Relaxed crystal structures

MgZn2Be3Te6 (I-42d), relaxed in r2SCAN+rVV10:
{"group": "I-42d", "cell": {"a": 5.95, "c": 35.078}, "sites": [["Mg", "4a", 0, 0, 0], ["Zn", "8c", 0, 0, 0.3343], ["Be", "4b", 0, 0, 0.5], ["Be", "8c", 0, 0, 0.1662], ["Te", "8d", 0.2213, 0.25, 0.125], ["Te", "16e", 0.7423, 0.2834, 0.0432]]}

MgZn2Be2Te5 (C2), relaxed in r2SCAN+rVV10:
{"group": "I2", "cell": {"a": 9.347, "b": 5.993, "c": 9.499, "beta": 91.22}, "sites": [["Mg", "2a", 0, 0, 0], ["Zn", "4c", 0.1939, 0.0025, 0.4042], ["Be", "4c", 0.3967, -0.0003, 0.8042], ["Te", "4c", 0.0946, 0.2811, 0.2117], ["Te", "4c", 0.2903, 0.2406, 0.6197], ["Te", "2b", 0.5, 0.2233, 0]]}

Zn2Al2Te5 (C2), relaxed in r2SCAN+rVV10:
{"group": "I2", "cell": {"a": 9.409, "b": 6.003, "c": 9.557, "beta": 90.88}, "sites": [["Zn", "4c", 0.2075, 0, 0.3942], ["Al", "4c", 0.3989, -0.0286, 0.7957], ["Te", "4c", 0.0939, 0.224, 0.1873], ["Te", "4c", 0.314, 0.2495, 0.5979], ["Te", "2b", 0.5, 0.2354, 0]]}

MgZn2Al2Te6 (C2), relaxed in r2SCAN+rVV10:
{"group": "C2", "cell": {"a": 13.65, "b": 6.111, "c": 8.553, "beta": 109.22}, "sites": [["Mg", "2b", 0, 0, 0.5], ["Zn", "4c", 0.6601, -0.0249, 0.32], ["Al", "4c", 0.3325, -0.03, 0.1604], ["Te", "4c", -0.0039, 0.2263, 0.2221], ["Te", "4c", 0.3268, 0.2172, 0.4137], ["Te", "4c", 0.6587, 0.2429, 0.0751]]}

MgZn2Be3Te6 (C2), relaxed in r2SCAN+rVV10:
{"group": "C2", "cell": {"a": 13.11, "b": 5.952, "c": 17.846, "beta": 116.98}, "sites": [["Mg", "4c", 0.3743, 0, 0.2084], ["Zn", "4c", 0.1233, 0.5007, 0.1251], ["Zn", "4c", 0.126, 0.4996, 0.4585], ["Be", "4c", 0.376, 0.5017, 0.0406], ["Be", "4c", 0.1265, -0.0015, 0.2941], ["Be", "4c", 0.3754, 0.5, 0.3784], ["Te", "2a", 0, 0.7747, 0], ["Te", "4c", 0.2458, 0.2629, 0.0704], ["Te", "4c", 0.5047, 0.7117, 0.1664], ["Te", "4c", 0.2464, 0.7388, 0.2618], ["Te", "4c", 0.503, 0.2858, 0.3385], ["Te", "4c", 0.2504, 0.2488, 0.4091], ["Te", "2b", 0, 0.2301, 0.5]]}

MgZn2Be3Te6 (Pna21), relaxed in r2SCAN+rVV10:
{"group": "Pna2_1", "cell": {"a": 7.191, "b": 25.127, "c": 6.871}, "sites": [["Be", "4a", 0.0799, 0.0431, 0], ["Be", "4a", 0.0751, 0.3752, 0.0009], ["Be", "4a", 0.0767, 0.7076, -0.0001], ["Zn", "4a", 0.4132, 0.0392, 0.502], ["Mg", "4a", 0.4156, 0.3745, 0.4991], ["Zn", "4a", 0.411, 0.7101, 0.5018], ["Te", "4a", 0.4036, 0.0462, 0.8853], ["Te", "4a", 0.4049, 0.3772, 0.9022], ["Te", "4a", 0.396, 0.7164, 0.8849], ["Te", "4a", 0.0758, 0.0335, 0.356], ["Te", "4a", 0.0564, 0.3728, 0.3578], ["Te", "4a", 0.071, 0.704, 0.359]]}
